Relaxed point defects in AgZr5Hg2 (P42/mcm)

Each is one defect in a periodic cell, named by the atoms that it adds and removes. Nearby atoms may have rearranged, and its site needn't be the most stable one. Unless it was free, the lattice is the bulk crystal's, which may come from another functional.

One Ag vacancy (Ag5Hg12Zr30), relaxed in r2SCAN:
47
Lattice="0 -7.7705 -5.5978 7.7705 0 -5.5978 0 0 16.7933" pbc="T T T"
Zr 4.921 -6.853 -5.617
Hg 1.96 -5.81 -5.582
Zr 6.853 -4.921 -5.617
Hg 5.81 -1.96 -5.582
Zr 3.885 -3.885 -4.212
Zr 2.867 -6.857 -2.8
Hg 5.803 -5.803 -2.805
Zr 0.91 -4.904 -2.793
Zr 6.857 -2.867 -2.8
Hg 1.965 -1.965 -2.793
Zr 4.904 -0.91 -2.793
Ag 7.768 -7.768 -1.4
Zr 3.88 -3.88 -1.4
Zr 4.912 -6.859 -0.001
Hg 1.966 -5.807 -0.004
Zr 6.859 -4.912 -0.001
Zr 0.913 -2.869 -0.001
Hg 5.807 -1.966 -0.004
Zr 2.869 -0.913 -0.001
Ag 7.766 -7.766 1.433
Zr 3.89 -3.89 1.409
Zr 2.856 -6.861 2.795
Hg 5.809 -5.809 2.805
Zr 0.915 -4.914 2.796
Zr 6.861 -2.856 2.795
Hg 1.966 -1.966 2.786
Zr 4.914 -0.915 2.796
Ag 0 0 4.078
Zr 3.904 -3.904 4.209
Zr 4.908 -6.862 5.603
Hg 1.965 -5.802 5.604
Zr 6.862 -4.908 5.603
Zr 0.914 -2.849 5.575
Hg 5.802 -1.965 5.604
Zr 2.849 -0.914 5.575
Zr 3.88 -3.88 7.003
Ag 0.003 -0.003 6.963
Zr 2.847 -6.855 8.42
Hg 5.805 -5.805 8.384
Zr 0.91 -4.92 8.413
Zr 6.855 -2.847 8.42
Hg 1.962 -1.962 8.39
Zr 4.92 -0.91 8.413
Zr 3.871 -3.871 9.788
Zr 0.909 -2.852 11.204
Zr 2.852 -0.909 11.204
Ag 0.001 -0.001 15.515
